Relaxed structures: Pt3Sc on amorphous Al2O3

The learned potential PET-MAD made the oxide and the electrode by melting and quenching. DFT then relaxed the atoms toward forces of 0.1 eV/Å.

A periodic stack of oxide and electrode (Al58O87Pt52Sc17), relaxed in r2SCAN:
214
Lattice="10.5 0 0 0 10.5 0 0 0 26.4021" pbc="T T T"
Al 2.198 2.385 0.233
O 7.541 8.336 0.156
Al 9.809 3.325 0.466
O 1.793 5.938 0.62
O 6.835 5.543 0.766
Al 0.168 6.369 0.804
O 1.014 3.264 1.186
O 4.003 4.629 1.286
O 8.925 1.905 1.354
O 6.19 2.931 1.36
O 9.713 4.972 1.416
O 2.639 9.557 1.433
O 6.585 0.134 1.517
Al 4.847 10.171 1.54
Al 9.857 0.371 1.632
O 3.297 1.979 1.639
Al 7.234 8.949 1.814
O 5.421 8.5 1.864
Al 7.271 1.672 1.983
Al 2.652 5.524 2.034
O 0.242 7.742 2.024
Al 4.588 3.142 2.127
O 0.82 1.007 2.273
Al 6.92 5.842 2.507
Al 1.797 8.425 2.534
O 8.879 9.608 2.46
O 2.975 7.146 2.72
O 7.726 7.429 2.722
Al 2.49 0.551 2.858
Al 1.219 2.872 2.932
Al 4.64 7.554 3.121
O 4.296 0.228 3.169
Al 9.452 4.713 3.152
O 7.728 4.47 3.284
Al 9.38 7.925 3.26
O 2.031 4.603 3.422
O 5.405 6.008 3.376
O 7.239 1.699 3.718
O 10.196 3.269 3.799
O 5.18 3.398 3.764
O 9.731 6.221 3.898
O 1.657 9.607 3.853
O 2.273 1.922 3.978
Al 6.961 3.378 4.5
O 4.664 8.569 4.514
Al 4.775 4.801 4.829
O 9.958 8.402 4.938
Al 4.806 10.318 4.874
O 9.682 0.677 5.158
Al 2.226 5.127 5.246
Al 0.441 9.858 5.194
Al 7.838 0.907 5.257
O 3.697 6.203 5.304
Al 9.963 2.478 5.426
Al 2.745 2.273 5.609
Al 9.992 6.676 5.604
O 6.431 10.418 5.604
O 8.201 2.67 5.681
O 3.431 3.865 5.662
O 6.302 4.619 5.68
O 3.654 0.78 5.912
O 1.085 2.82 6.031
O 0.986 5.974 6.006
Al 4.512 7.579 5.978
O 8.603 6.096 6.455
O 6.12 7.31 6.569
O 1.313 10.181 6.703
Al 6.916 5.749 6.946
O 4.145 8.958 6.949
Al 3.022 10.243 7.352
Sc 6.152 9.18 7.68
Pt 0.582 2.875 8.055
Sc 0.162 0.223 8.388
Pt 8.527 3.435 8.4
Pt 8.76 9.07 8.387
Pt 7.327 0.966 8.63
Pt 8.959 6.255 8.557
Pt 5.95 3.306 8.681
Pt 4.575 1.109 8.854
Pt 3.263 3.948 8.986
Pt 5.281 5.779 9.033
Pt 0.542 7.931 9.294
Pt 2.839 6.651 9.598
Sc 0.582 4.97 9.69
Pt 2.784 9.377 9.713
Pt 2.168 1.598 9.767
Pt 6.999 7.632 9.904
Pt 9.976 2.319 10.367
Sc 7.455 4.778 10.403
Pt 5.484 9.719 10.438
Sc 8.274 10.145 10.756
Pt 9.373 6.832 11.049
Sc 4.596 2.705 11.067
Pt 0.573 10.342 11.092
Sc 4.742 7.231 11.445
Pt 2.714 4.788 11.646
Sc 1.395 7.806 11.837
Pt 3.531 0.389 11.997
Pt 10.369 4.402 12.176
Pt 6.614 1.144 12.28
Sc 1.452 2.249 12.428
Pt 5.354 4.692 12.63
Pt 7.823 3.532 12.681
Pt 7.376 6.357 12.726
Pt 9.447 1.252 12.81
Pt 6.619 8.908 12.773
Pt 9.504 9.058 12.935
Pt 3.449 8.464 13.422
Pt 10.207 6.612 13.639
Pt 1.368 10.075 13.702
Pt 3.379 3.329 13.836
Sc 2.615 5.851 14.098
Pt 5.002 0.237 14.248
Pt 5.29 6.823 14.404
Sc 5.958 2.75 14.505
Sc 7.786 0.05 14.712
Pt 0.546 4.357 14.806
Pt 8.052 7.863 14.945
Sc 8.34 5.114 15.011
Pt 1.448 1.889 15.148
Pt 8.99 2.492 15.171
Sc 0.341 8.359 15.668
Pt 3.025 10.03 15.898
Pt 3.916 2.045 16.144
Pt 4.351 4.797 16.142
Pt 3.194 7.456 16.079
Pt 10.248 0.284 16.339
Pt 5.601 8.857 16.331
Pt 6.251 0.916 16.761
Pt 6.837 3.675 16.759
Pt 6.527 6.322 16.778
Pt 1.178 6.122 16.986
Pt 8.101 9.377 17.149
Pt 9.695 4.253 17.207
Pt 9.13 6.873 17.243
Sc 2.087 3.696 17.331
Pt 1.854 1.136 17.775
Sc 8.557 1.716 17.791
Sc 4.37 6.822 18.193
O 2.267 3.867 19.34
O 3.888 8.337 19.456
Al 9.109 4.67 19.557
O 8.24 1.963 19.776
Al 1.446 2.315 19.867
O 6.873 9.914 19.933
O 7.429 4.775 20.033
O 4.331 5.629 20.041
Al 5.4 8.975 20.001
O 6.432 7.457 20.059
Al 2.545 5.316 20.231
O 10.353 3.378 20.305
O 9.596 8.38 20.295
O 1.86 6.964 20.431
Al 7.915 8.489 20.427
Al 6.101 5.735 20.493
O 0.416 0.955 20.68
Al 7.075 1.01 20.663
O 9.898 5.693 20.887
Al 0.181 7.259 20.995
Al 9.507 1.91 21.119
Al 3.167 8.095 21.126
O 5.625 1.623 21.325
O 2.608 1.805 21.424
O 4.649 9.306 21.562
O 8.416 0.619 21.817
Al 1.524 0.474 21.9
O 1.876 4.702 21.869
O 2.049 9.279 21.875
Al 0.07 4.419 21.959
Al 4.189 2.104 22.109
O 7.597 8.478 22.212
O 6.164 5.813 22.338
O 9.978 2.844 22.628
O 3.466 6.946 22.572
O 4.419 3.806 22.716
Al 3.181 5.177 22.905
O 0.313 7.453 22.853
Al 6.593 7.364 23.116
Al 5.122 9.939 23.11
Al 8.309 9.964 23.159
Al 6.066 4.318 23.328
O 7.446 3.213 23.372
Al 1.251 8.839 23.418
O 0.766 0.079 23.514
O 6.659 0.045 23.623
O 4.181 0.946 23.578
O 9.809 5.128 23.593
O 5.266 8.313 23.884
Al 9.486 6.837 24.044
Al 9.246 3.502 24.139
Al 7.256 1.612 24.164
O 9.19 8.795 24.164
O 8.838 0.924 24.39
O 7.564 6.703 24.445
Al 3.795 7.337 24.422
O 3.066 5.605 24.572
O 2.485 8.65 24.782
Al 0.048 0.9 24.991
O 5.672 4.594 25.05
Al 4.506 1.597 25.235
O 0.036 2.69 25.303
O 6.161 2.107 25.405
O 3.496 3.035 25.605
O 1.766 0.861 25.812
O 8.408 3.741 25.777
O 9.968 7.133 25.8
Al 4.061 4.96 25.873
O 4.772 6.809 25.88
Al 9.134 8.728 25.895
Al 6.577 6.86 25.984
Al 2.677 9.898 26.089
O 4.328 0.081 26.224
Al 6.73 3.82 26.275
O 10.038 10.159 26.397

A periodic stack of oxide and electrode (Al58O87Pt52Sc17), relaxed in r2SCAN:
214
Lattice="10.5 0 0 0 10.5 0 0 0 26.8926" pbc="T T T"
O 6.401 3.578 0.245
Al 3.018 6.157 0.174
Al 0.571 0.689 0.402
O 9.151 4.836 0.355
O 3.706 4.378 0.501
O 6.421 6.058 0.494
O 4.219 1.564 0.629
Al 5.971 1.904 0.558
O 1.956 10.094 0.837
Al 3.762 10.331 0.839
Al 3.023 2.833 0.906
O 1.315 6.094 0.896
Al 7.487 4.774 1.076
Al 1.272 8.067 1.135
O 9.997 8.344 1.064
Al 5.88 7.712 1.186
O 4.171 6.944 1.459
Al 10.345 5.464 1.564
O 5.144 9.591 1.663
O 10.358 1.399 1.827
O 6.463 1.541 2.188
O 8.234 9.945 2.363
O 2.521 2.565 2.58
O 9.294 6.484 2.56
O 6.907 7.796 2.617
O 0.413 4.266 2.712
O 7.726 4.304 2.732
Al 6.516 10.268 2.697
Al 0.749 2.55 2.849
O 1.929 7.859 2.797
Al 8.901 8.291 2.861
Al 3.393 6.798 3.086
Al 9.508 0.489 3.273
Al 6.989 2.826 3.453
O 2.915 5.154 3.598
O 10.245 9.331 3.596
O 5.163 3.2 3.925
Al 8.375 5.767 3.925
O 8.218 1.561 3.986
Al 3.31 3.383 4.037
O 0.274 1.546 4.194
Al 1.107 5.14 4.307
O 4.475 7.52 4.339
O 6.168 9.726 4.34
Al 6.382 7.765 4.386
Al 1.067 8.509 4.422
O 6.615 5.91 4.546
O 8.393 7.606 4.678
O 2.519 9.507 4.826
O 9.797 5.141 4.851
O 1.672 3.583 5.061
O 1.37 6.777 5.065
O 7.276 3.357 5.267
O 3.671 1.909 5.352
Al 5.337 2.541 5.606
Al 3.646 8.364 5.625
Al 0.627 2.289 5.733
Al 8.235 1.818 5.786
Al 2.918 0.413 5.852
Al 6.631 4.876 5.931
Al 6.094 9.99 6.126
O 6.407 1.252 6.25
O 0.442 8.698 6.241
O 9.007 0.341 6.296
O 6.501 8.222 6.274
O 9.648 2.968 6.439
O 1.322 0.859 6.526
O 4.3 9.837 6.502
Al 9.569 4.753 6.557
Al 8.156 7.555 6.565
O 8.015 5.663 6.75
O 5.37 3.946 6.761
Al 1.164 7.179 6.906
O 2.927 7.644 7.063
Al 10.382 10.162 7.101
O 0.377 5.593 7.437
Sc 5.984 3.103 8.531
Sc 3.465 8.916 8.62
Pt 9.201 8.269 8.716
Pt 2.281 1.059 8.869
Pt 6.79 9.272 9.051
Pt 4.948 0.806 9.295
Pt 7.84 1.204 9.283
Sc 0.313 5.408 9.53
Pt 7.437 6.573 9.488
Pt 10.49 0.009 9.603
Pt 1.122 8.057 9.727
Pt 10.249 2.622 9.834
Pt 7.998 4.03 9.8
Pt 3.575 3.122 9.861
Pt 5.114 7.63 10.213
Pt 5.352 5.049 10.266
Pt 2.861 6.029 10.373
Sc 2.605 0.781 11.314
Pt 8.537 9.527 11.282
Pt 5.772 2.61 11.392
Sc 5.873 10.06 11.425
Pt 1.742 3.856 11.523
Pt 2.986 8.612 11.512
Pt 9.778 7.041 11.643
Sc 8.398 1.8 11.707
Sc 7.236 6.321 12.034
Pt 9.674 4.239 12.097
Pt 0.569 9.565 12.364
Pt 0.454 1.85 12.691
Sc 4.405 4.519 12.791
Sc 1.51 6.221 12.774
Pt 4.851 7.244 13.026
Pt 7.186 3.88 13.386
Pt 3.59 2.065 13.463
Pt 7.03 8.82 13.476
Pt 4.167 9.974 13.475
Pt 6.374 1.246 13.603
Pt 8.999 0.322 13.915
Pt 9.07 5.749 14.131
Pt 1.897 3.904 14.346
Pt 2.277 8.29 14.279
Sc 9.776 8.296 14.346
Sc 1.542 0.443 14.725
Sc 9.895 2.999 14.929
Pt 3.697 5.926 15.016
Pt 5.283 3.586 15.342
Sc 6.455 6.446 15.308
Pt 0.954 6.3 15.496
Pt 4.952 8.607 15.612
Sc 4.745 0.908 15.719
Pt 7.841 4.224 16.017
Pt 7.703 9.358 16.042
Pt 7.394 1.56 16.068
Pt 9.808 0.492 16.644
Pt 8.887 6.944 16.567
Pt 0.679 8.741 16.597
Pt 1.134 2.327 16.96
Pt 2.478 4.652 17.034
Pt 2.491 0.081 17.147
Pt 10.293 4.628 17.122
Sc 3.179 7.597 17.389
Pt 5.034 5.35 17.471
Pt 3.79 2.41 17.584
Pt 6.253 7.814 17.801
Pt 5.175 10.394 18.019
Pt 8.8 2.598 18.082
Sc 6.202 2.82 18.41
Pt 7.59 5.269 18.41
Sc 7.816 10.427 18.481
O 3.167 8.095 19.315
O 0.266 2.504 19.856
Al 4.773 7.597 20.11
O 6.553 7.61 20.102
O 8.98 10.259 20.107
Al 10.413 0.859 20.242
O 1.885 5.157 20.226
O 0.859 9.816 20.278
O 6.009 3.164 20.427
Al 6.257 4.96 20.411
O 4.665 5.803 20.609
O 9.672 7.234 20.659
Al 2.467 9.086 20.738
Al 1.028 3.68 20.831
Al 0.706 6.328 20.855
Al 7.864 7.124 21.123
Al 9.796 9.009 21.13
O 4.325 8.824 21.348
Al 3.433 4.773 21.371
O 1.781 7.565 21.513
O 2.504 3.2 21.641
O 7.074 0.822 21.83
O 7.229 5.616 21.895
Al 5.926 2.301 22.013
O 0.166 4.931 21.969
O 10.168 1.283 22.105
O 8.099 8.574 22.093
O 2.498 10.278 22.176
O 4.731 3.762 22.539
Al 8.507 1.596 22.646
O 4.592 1.203 22.723
O 10.465 9.302 22.745
Al 4.192 9.846 22.791
O 7.469 3.023 22.881
O 3.182 5.687 22.932
Al 7.249 9.87 22.873
Al 3.319 2.415 23.018
Al 1.029 0.244 23.085
Al 2.426 7.23 23.11
Al 7.329 4.696 23.45
Al 0.053 5.365 23.663
O 1.763 1.707 23.821
O 0.835 6.931 23.928
O 3.363 8.486 23.87
O 5.818 9.577 23.863
O 8.307 0.374 23.967
Al 4.281 4.834 24.074
O 8.874 5.132 24.246
Al 10.486 8.504 24.296
O 3.351 3.385 24.608
O 6.017 4.798 24.649
O 1.197 9.763 24.827
O 0.621 4.257 24.962
Al 1.741 2.888 25.109
O 9.136 8.152 25.229
Al 2.715 9.039 25.408
O 8.995 2.569 25.505
Al 8.368 1.02 25.598
O 4.037 5.916 25.574
Al 9.447 4.166 25.654
Al 5.914 9.749 25.652
O 4.177 9.819 26.057
O 6.662 0.84 26.173
Al 5.346 4.949 26.433
O 9.507 0.071 26.549
O 2.326 7.82 26.562
O 6.906 8.699 26.736
O 1.602 2.212 26.753
Al 8.813 8.861 26.751

A periodic stack of oxide and electrode (Al58O87Pt52Sc17), relaxed in r2SCAN:
214
Lattice="10.5 0 0 0 10.5 0 0 0 26.806" pbc="T T T"
O 4.957 2.404 0.059
O 7.177 4 0.145
O 0.101 7.352 0.14
Al 6.198 8.621 0.284
O 6.314 10.34 0.3
Al 5.493 4.086 0.408
O 0.796 1.666 0.589
O 7.925 8.133 0.712
Al 0.997 3.435 0.796
Al 2.824 5.37 0.884
Al 6.119 1.333 1.065
O 4.699 8.312 1.135
O 0.953 9.557 1.179
Al 8.281 3.571 1.398
O 2.611 3.712 1.602
O 7.812 1.816 1.699
O 10.027 3.922 1.669
O 2.099 6.619 1.896
Al 0.736 7.844 1.887
Al 1.242 0.61 1.988
O 5.19 4.225 2.193
Al 8.123 7.821 2.484
O 5.16 1.582 2.576
Al 3.841 2.938 2.643
O 9.687 6.955 2.586
O 6.505 7.069 2.647
O 2.726 1.13 2.733
O 7.966 4.752 2.68
Al 4.904 7.895 2.785
Al 8.584 0.731 2.9
Al 6.339 5.316 3.015
O 10.366 0.749 3.059
Al 9.773 5.171 3.168
O 8.078 9.511 3.156
Al 4.152 0.471 3.517
O 1.026 5.096 3.737
Al 2.22 6.515 3.744
O 4.059 6.623 3.652
O 1.329 8.114 3.754
O 4.778 9.344 3.854
O 3.421 3.44 4.328
O 8.446 1.396 4.512
O 6.216 5.429 4.738
Al 10.47 0.948 4.863
O 9.166 4.864 4.93
O 0.512 2.655 5.043
Al 1.788 4.033 4.974
O 8.057 7.513 4.965
Al 8.16 9.227 4.992
O 4.26 1.032 5.171
Al 0.815 8.87 5.319
O 1.565 0.043 5.421
Al 4.582 6.048 5.415
O 9.773 9.788 5.355
O 2.691 5.842 5.454
Al 7.783 5.878 5.474
Al 5.169 9.447 5.663
Al 4.394 2.838 5.799
O 6.852 10.187 5.798
Al 7.483 1.491 5.998
Al 9.85 3.624 6.04
O 5.03 7.663 6.135
O 6.125 2.57 6.381
Al 2.876 0.637 6.487
O 4.679 4.574 6.529
O 0.909 7.649 6.52
O 0.895 4.509 6.628
O 2.973 2.405 6.808
O 8.83 2.386 6.781
Al 1.706 6.182 6.96
O 4.001 9.846 6.952
O 7.594 5.143 7.071
Al 6.139 4.117 7.44
Sc 4.381 8.2 8.098
Sc 1.797 3.209 8.25
Pt 0.993 0.579 8.645
Pt 9.582 2.819 8.896
Sc 8.534 5.338 8.884
Pt 3.029 5.974 8.974
Pt 1.85 8.467 8.957
Pt 9.016 0.063 9.205
Pt 8.484 8.015 9.173
Pt 6.345 9.665 9.548
Pt 6.156 6.85 9.582
Pt 6.141 3.949 9.871
Pt 4.908 1.471 10.017
Pt 3.448 3.675 10.273
Pt 2.758 0.09 10.421
Pt 7.425 1.652 10.432
Pt 0.765 4.027 10.711
Pt 3.91 8.043 10.834
Sc 1.538 6.775 11.019
Pt 10.496 9.163 10.99
Sc 0.01 1.468 11.111
Pt 8.574 3.97 11.184
Pt 9.369 6.584 11.181
Sc 4.956 5.659 11.591
Sc 7.674 8.765 11.604
Pt 5.007 10.176 11.989
Sc 4.159 2.149 12.563
Pt 2.565 4.572 12.678
Pt 7.341 0.744 12.913
Pt 6.605 3.383 12.874
Sc 2.216 9.663 12.883
Pt 7.494 6.04 13.075
Sc 10.287 5.034 13.216
Pt 1.329 2.218 13.333
Pt 0.163 7.821 13.333
Pt 5.346 7.894 13.319
Pt 9.933 0.001 13.367
Pt 2.812 7.046 13.603
Pt 9.179 2.627 13.707
Pt 7.964 8.697 14.149
Pt 4.933 5.203 14.154
Pt 3.021 0.824 14.82
Sc 5.681 10.287 14.775
Pt 5.294 2.554 15.069
Sc 2.838 3.804 15.305
Pt 9.22 6.474 15.293
Sc 7.527 4.269 15.392
Pt 8.2 0.825 15.496
Pt 6.461 6.99 15.612
Pt 0.363 1.254 15.702
Pt 0.033 4.06 15.69
Pt 10.347 9.026 15.695
Pt 3.763 8.63 15.758
Sc 1.464 6.889 15.938
Pt 4.117 6.038 16.692
Pt 4.479 0.697 17.103
Sc 1.976 10.042 17.115
Pt 2.248 2.221 17.32
Pt 7.031 2.502 17.356
Pt 4.524 3.577 17.456
Pt 6.939 10.307 17.455
Pt 1.625 4.89 17.667
Pt 7.879 7.787 17.721
Pt 6.879 5.226 17.791
Pt 9.525 10.449 17.75
Sc 9.74 2.69 17.882
Pt 9.54 5.606 18.039
Sc 5.324 8.138 17.983
Pt 0.44 8.082 18.082
Al 7.603 3.739 19.64
O 4.136 7.699 19.668
O 9.103 2.791 19.797
O 2.319 4.967 19.822
O 5.682 10.036 19.878
Al 2.776 6.619 20.032
O 1.282 7.568 20.043
O 1.067 2.211 20.462
O 6.324 2.633 20.512
Al 9.155 6.381 20.482
O 2.856 10.053 20.49
Al 6.537 0.811 20.734
Al 4.436 9.137 20.675
Al 1.297 9.172 20.684
O 0.049 10.382 20.733
O 3.469 2.553 20.774
Al 9.857 1.648 20.929
Al 2.003 3.656 20.865
O 7.91 5.095 20.897
O 8.716 8.033 20.865
O 8.242 0.604 21.044
Al 2.405 1.162 21.054
Al 4.911 3.33 21.318
Al 9.064 9.591 21.448
O 5.153 5.095 21.512
O 2.883 6.581 21.86
O 10.193 6.162 22.072
Al 6.809 5.025 22.24
O 4.822 8.491 22.281
O 5.837 0.603 22.361
O 1.249 8.72 22.412
Al 4.585 6.616 22.525
Al 1.273 6.967 22.509
O 10.03 2.342 22.601
O 1.919 0.859 22.727
O 1.977 3.786 22.687
O 7.158 3.486 23.034
O 4.725 3.069 23.094
O 6.469 6.499 23.13
O 9.508 9.875 23.171
Al 0.796 10.09 23.542
Al 6.092 1.934 23.585
Al 1.211 2.298 23.601
Al 8.73 2.924 23.664
Al 5.291 9.77 23.652
Al 3.404 4.013 23.8
Al 9.768 5.893 23.828
O 4.035 5.721 24.08
O 0.923 6.44 24.202
O 7.005 9.263 24.179
O 7.79 1.516 24.327
O 9.438 4.323 24.384
Al 7.103 7.5 24.398
Al 8.426 10.379 24.489
O 5.007 0.855 24.603
O 0.438 1.14 24.719
O 8.798 7.165 24.784
O 4.282 8.684 24.766
O 2.742 2.775 24.903
O 1.296 9.282 25.063
Al 4.384 6.772 25.552
Al 3.82 1.546 25.704
O 6.093 7.27 25.822
Al 2.905 9.078 25.767
Al 1.217 6.521 25.905
O 9.371 9.886 25.93
Al 0.707 0.165 26.211
O 2.772 7.292 26.181
Al 9.211 8.162 26.308
O 2.847 0.245 26.361
O 1.444 4.904 26.595
O 4.339 5.332 26.736

A periodic stack of oxide and electrode (Al58O87Pt52Sc17), relaxed in r2SCAN:
214
Lattice="10.5 0 0 0 10.5 0 0 0 27.1164" pbc="T T T"
O 7.408 9.399 0.056
O 4.117 2.636 0.173
Al 8.84 5.078 0.321
O 5.173 7.35 0.269
Al 3.316 1.143 0.525
Al 1.662 5.645 0.478
O 8.201 3.385 0.62
Al 9.293 9.418 0.566
O 4.48 10.235 0.551
Al 5.73 3.097 0.72
Al 3.731 8.464 0.654
O 0.667 9.404 0.739
O 6.609 1.544 0.824
O 7.68 6.191 0.839
O 9.363 0.666 0.924
Al 6.213 10.342 0.922
O 10.468 5.092 0.979
O 2.506 7.09 1.189
Al 0.728 0.66 1.381
Al 6.102 6.262 1.438
O 5.265 4.641 1.647
Al 8.371 1.943 1.726
O 2.6 1.259 2.142
O 2.099 4.608 2.139
O 9.078 8.511 2.052
O 10.408 2.42 2.341
Al 0.372 4.177 2.511
O 3.636 8.824 2.524
O 6.391 9.591 2.595
Al 3.763 4.657 2.735
Al 2.613 7.416 2.888
O 6.47 6.96 3.103
Al 7.638 8.335 3.05
O 0.472 10.467 3.119
O 7.448 1.898 3.202
Al 10.301 8.849 3.349
O 3.884 6.285 3.438
Al 4.844 9.583 3.539
Al 3.264 1.889 3.668
O 1.099 7.659 3.74
Al 0.237 1.551 3.926
O 4.103 3.438 3.936
O 10.044 4.629 3.944
O 4.689 0.787 4.027
Al 5.266 6.771 4.448
O 8.816 8.526 4.402
Al 6.42 1.436 4.5
O 1.737 2.366 4.497
O 5.027 8.473 4.915
O 9.508 1.268 4.999
O 1.995 5.532 5.436
Al 1.177 7.062 5.55
O 6.952 0.095 5.641
Al 9.627 4.874 5.619
O 6.183 2.662 5.735
Al 1.828 3.817 5.704
O 5.417 5.565 5.689
Al 4.854 3.845 6.034
O 9.991 6.604 5.984
Al 8.902 7.978 6.105
Al 8.607 0.505 6.186
O 1.367 8.653 6.218
O 0.197 3.679 6.444
O 8.051 4.695 6.443
O 7.239 7.441 6.414
O 3.267 3.22 6.603
Sc 6.001 9.047 6.694
O 9.392 9.547 6.811
Al 7.313 3.185 7.14
Al 6.682 5.798 7.127
O 8.53 1.893 7.312
O 0.879 1.109 7.399
Al 0.685 9.773 7.392
O 5.848 4.14 7.626
Al 10.212 2.479 7.724
Sc 2.572 2.101 8.325
Pt 5.034 8.882 8.978
Pt 2.407 8.934 9.09
Pt 6.348 6.45 9.529
Pt 10.283 8.701 9.532
Pt 7.648 8.768 9.489
Pt 8.487 3.749 9.635
Pt 0.61 3.82 9.601
Pt 1.25 6.48 9.603
Pt 5.668 3.373 9.696
Pt 3.16 4.505 9.679
Pt 9.066 6.385 9.815
Pt 3.694 0.576 10.045
Pt 6.323 0.545 10.25
Pt 1.075 0.495 10.431
Pt 3.867 7.041 10.605
Pt 8.928 0.27 10.655
Sc 2.269 2.894 11.514
Sc 1.583 8.456 11.528
Sc 7.482 2.56 11.704
Pt 5.791 8.843 11.677
Sc 4.811 4.786 11.775
Pt 7.577 5.284 11.763
Pt 4.865 2.07 11.942
Sc 8.4 8.114 12.005
Pt 10.262 2.096 12.098
Pt 10.173 4.765 12.259
Pt 2.207 5.763 12.387
Pt 2.518 0.26 12.857
Pt 7.611 0.103 13.075
Pt 10.339 10.089 13.074
Pt 5.93 6.758 13.234
Pt 3.607 8.11 13.326
Pt 0.048 7.258 13.35
Pt 5.008 10.419 13.689
Pt 3.573 3.071 14.035
Pt 6.242 4.077 13.997
Pt 8.7 2.688 14.148
Sc 1.05 2.091 14.471
Sc 8.447 5.657 14.478
Pt 0.848 4.865 14.691
Sc 3.473 5.744 14.793
Pt 7.114 8.651 14.832
Sc 1.645 9.205 14.992
Sc 6.124 1.581 15.345
Sc 9.026 0.216 15.37
Pt 3.255 0.848 15.701
Pt 9.644 8.194 15.698
Pt 6.055 6.31 15.913
Sc 4.705 8.743 15.868
Pt 7.748 3.678 16.506
Pt 2.491 3.572 16.553
Pt 5.07 3.816 16.557
Pt 1.429 7.14 16.568
Pt 10.377 3.273 16.74
Pt 9.74 5.736 16.785
Pt 0.824 0.705 16.957
Pt 7.017 9.985 17.315
Pt 3.604 6.022 17.387
Pt 2.868 9.154 17.555
Pt 8.781 1.443 17.657
Pt 7.928 7.469 17.657
Pt 6.157 1.909 18.049
Pt 5.359 7.794 18.204
Sc 9.635 9.438 18.445
Sc 3.269 1.747 18.456
Sc 6.774 5.032 18.497
Pt 4.866 10.282 19.029
Al 9.945 3.734 19.17
Al 9.293 6.41 19.53
O 8.487 4.757 19.574
O 0.424 5.173 19.669
O 10.222 7.963 19.849
O 2.043 0.781 19.869
O 3.001 3.355 19.993
O 8.971 10.29 20.238
O 10.429 2.443 20.381
O 5.9 4.971 20.593
Al 9.003 1.453 20.901
Al 1.804 2.224 20.904
Al 1.629 5.121 20.946
Al 4.217 4.248 20.95
O 8.068 7.171 20.966
Al 3.162 10.262 20.968
O 2.345 8.534 21.078
O 7.625 2.483 21.174
O 3.288 5.761 21.318
Al 0.703 8.033 21.288
Al 8.567 8.897 21.277
Al 6.609 6.387 21.572
Al 6.653 3.706 21.801
O 0.768 6.376 21.907
O 1.578 3.644 22.034
O 2.949 1.314 22.076
Al 3.539 7.518 22.097
O 5.382 7.483 22.137
O 4.991 3.166 22.173
O 7.263 9.595 22.249
O 10.062 8.868 22.354
O 3.968 9.448 22.545
O 9.192 1.169 22.688
O 7.109 5.186 22.852
Al 5.677 9.237 22.925
Al 4.258 1.636 23.314
O 9.551 4.279 23.388
Al 0.149 5.649 23.367
Al 7.649 0.534 23.498
O 5.829 0.701 23.506
Al 9.593 2.546 23.739
Al 1.956 3.401 23.745
O 2.839 7.514 23.809
O 9.538 6.883 23.991
O 1.592 5.053 24.144
Al 9.859 8.756 24.123
Al 8.175 5.703 24.246
O 0.777 2.163 24.342
O 3.557 3.012 24.396
Al 3.462 9.147 24.475
O 8.32 9.649 24.493
O 3.199 0.425 24.588
O 8.156 2.091 24.741
O 5.227 8.663 24.679
O 0.778 9.607 24.876
Al 1.558 0.729 25.146
O 4.411 5.742 25.101
Al 2.598 6.156 25.093
O 7.137 6.977 25.143
Al 5.413 7.092 25.537
O 8.54 4.742 25.7
Al 7.833 8.498 25.742
Al 4.152 3.956 25.84
Al 7.666 3.22 25.972
O 5.985 3.7 26.149
O 1.221 6.748 26.13
O 9.546 8.345 26.229
O 2.899 8.716 26.206
Al 1.051 8.489 26.379
O 2.711 4.779 26.491
O 1.688 1.08 26.895
